Relaxed structures: Al0.1875Ga0.8125N/Al0.75Ga0.25N on Al0.625Ga0.375N(0001)

Each layer is strained to the substrate's lattice, and an alloy is one quasirandom cell.

A superlattice of the two layers (Al25Ga23N48), relaxed in r2SCAN:
96
Lattice="6.264 0 0 -3.132 5.4248 0 0 0 30.5875" pbc="T T T"
N 1.567 0.943 0.649
N 4.696 0.943 0.648
N 3.131 3.578 0.623
N 0 3.582 0.693
Al -0.001 1.799 1.271
Al 3.132 1.81 1.268
Ga -1.577 4.525 1.291
Ga 1.576 4.525 1.291
N -0.001 1.803 3.164
N 3.132 1.849 3.177
N -1.603 4.502 3.246
N 1.602 4.502 3.246
Ga 1.568 0.912 3.849
Ga 4.695 0.912 3.85
Ga -0.001 3.608 3.855
Al 3.131 3.607 3.854
N 1.566 0.905 5.806
N 4.697 0.905 5.806
N -0.001 3.611 5.812
N 3.131 3.61 5.756
Ga -0.001 1.804 6.467
Ga 3.131 1.812 6.457
Ga -1.574 4.516 6.451
Ga 1.572 4.516 6.451
N -0.001 1.804 8.422
N 3.131 1.807 8.412
N -1.569 4.521 8.415
N 1.567 4.521 8.415
Ga 1.567 0.905 9.081
Ga 4.695 0.905 9.081
Ga -0.001 3.616 9.07
Ga 3.131 3.613 9.072
N 0 3.578 11.03
N 3.131 3.575 11.024
N 1.568 0.941 11.051
N 4.695 0.941 11.051
Al -0.001 1.805 11.644
Al 3.132 1.808 11.654
Ga -1.569 4.518 11.664
Ga 1.568 4.518 11.664
N -0.001 1.807 13.537
N 3.132 1.849 13.556
N -1.601 4.5 13.621
N 1.6 4.5 13.621
Ga 1.568 0.912 14.223
Ga 4.696 0.912 14.225
Ga 0 3.608 14.239
Al 3.132 3.607 14.232
N 3.132 3.609 16.135
N 1.567 0.908 16.183
N 4.697 0.907 16.188
N 0.001 3.611 16.2
Al -1.574 4.52 16.749
Al 0.001 1.802 16.769
Al 3.131 1.812 16.765
Al 1.575 4.519 16.753
N -1.604 4.542 18.639
N 1.604 4.539 18.647
N 0.003 1.765 18.654
N 3.13 1.808 18.666
Al 1.568 0.901 19.268
Al 4.698 0.905 19.26
Ga -0.003 3.618 19.261
Al 3.136 3.615 19.258
N 3.169 3.599 21.149
N 1.567 0.9 21.176
N 4.699 0.941 21.156
N -0.033 3.6 21.206
Al 0.002 1.804 21.774
Al 3.133 1.811 21.763
Al -1.571 4.521 21.785
Ga 1.574 4.52 21.792
N 0.001 1.849 23.665
N 3.132 1.852 23.655
N -1.568 4.483 23.687
N 1.568 4.484 23.747
Ga 1.569 0.907 24.311
Ga 4.696 0.916 24.32
Al -0.006 3.616 24.316
Al 3.139 3.615 24.318
N -0.003 3.616 26.222
N 3.135 3.614 26.218
N 1.568 0.908 26.266
N 4.696 0.911 26.272
Al 0 1.813 26.834
Al 3.132 1.815 26.841
Al -1.568 4.519 26.826
Al 1.568 4.519 26.819
N 0.001 1.771 28.72
N 3.131 1.81 28.736
N -1.601 4.543 28.718
N 1.601 4.542 28.714
Al 1.567 0.908 29.333
Al 4.696 0.908 29.33
Ga 0 3.619 29.339
Al 3.131 3.615 29.324

A superlattice of the two layers (Al22Ga26N48), relaxed in r2SCAN:
96
Lattice="6.264 0 0 -3.132 5.4248 0 0 0 30.5875" pbc="T T T"
N -0.001 1.805 0.599
N 3.131 1.85 0.612
N -1.606 4.503 0.621
N 1.601 4.503 0.68
Ga 1.567 0.905 1.265
Ga 4.694 0.913 1.275
Ga -0.009 3.614 1.271
Al 3.137 3.613 1.271
N 1.566 0.904 3.216
N 4.697 0.907 3.223
N -0.003 3.615 3.223
N 3.135 3.614 3.168
Ga 0.001 1.807 3.873
Ga 3.131 1.815 3.865
Ga -1.573 4.519 3.867
Ga 1.572 4.517 3.86
N 0 1.806 5.824
N 3.131 1.808 5.815
N -1.569 4.523 5.823
N 1.568 4.522 5.819
Ga 1.567 0.906 6.483
Ga 4.696 0.906 6.48
Ga 0 3.616 6.472
Ga 3.131 3.614 6.475
N 1.568 0.941 8.449
N 4.695 0.941 8.447
N 0 3.578 8.427
N 3.132 3.576 8.422
Al -0.001 1.805 9.04
Al 3.132 1.808 9.049
Ga -1.568 4.518 9.059
Ga 1.568 4.519 9.059
N -0.001 1.807 10.929
N 3.133 1.848 10.946
N -1.599 4.499 11.011
N 1.6 4.5 11.012
Ga 1.569 0.912 11.608
Ga 4.696 0.911 11.612
Ga 0 3.607 11.627
Al 3.132 3.606 11.614
N 3.132 3.607 13.509
N 1.569 0.907 13.558
N 4.696 0.906 13.563
N 0.001 3.61 13.579
Ga 0.002 1.799 14.223
Ga 3.131 1.812 14.22
Ga -1.576 4.518 14.2
Ga 1.577 4.516 14.207
N 0.003 1.764 16.174
N 3.131 1.807 16.189
N -1.604 4.542 16.157
N 1.604 4.539 16.168
Al 1.568 0.901 16.775
Al 4.697 0.904 16.766
Ga -0.003 3.617 16.764
Al 3.136 3.614 16.765
N 1.567 0.9 18.677
N 4.699 0.94 18.657
N -0.033 3.6 18.707
N 3.169 3.599 18.651
Al 0.001 1.804 19.273
Al 3.133 1.81 19.261
Al -1.571 4.521 19.285
Ga 1.574 4.52 19.29
N 3.133 1.851 21.149
N 0 1.848 21.158
N -1.568 4.483 21.18
N 1.568 4.484 21.24
Ga 1.569 0.907 21.801
Ga 4.696 0.915 21.814
Al -0.006 3.615 21.805
Al 3.139 3.614 21.807
N -0.002 3.615 23.706
N 3.135 3.612 23.701
N 1.569 0.908 23.751
N 4.696 0.91 23.762
Al 0.002 1.812 24.318
Al 3.13 1.815 24.326
Al -1.568 4.518 24.303
Al 1.569 4.516 24.302
N 0.003 1.771 26.2
N 3.129 1.811 26.216
N -1.601 4.542 26.187
N 1.601 4.539 26.192
Al 1.568 0.904 26.81
Al 4.697 0.907 26.799
Ga -0.003 3.62 26.812
Al 3.135 3.616 26.801
N 1.568 0.903 28.711
N 4.696 0.944 28.69
N 3.168 3.598 28.685
N -0.034 3.602 28.753
Al 0.001 1.801 29.305
Al 3.132 1.812 29.303
Al -1.575 4.525 29.316
Ga 1.577 4.525 29.324
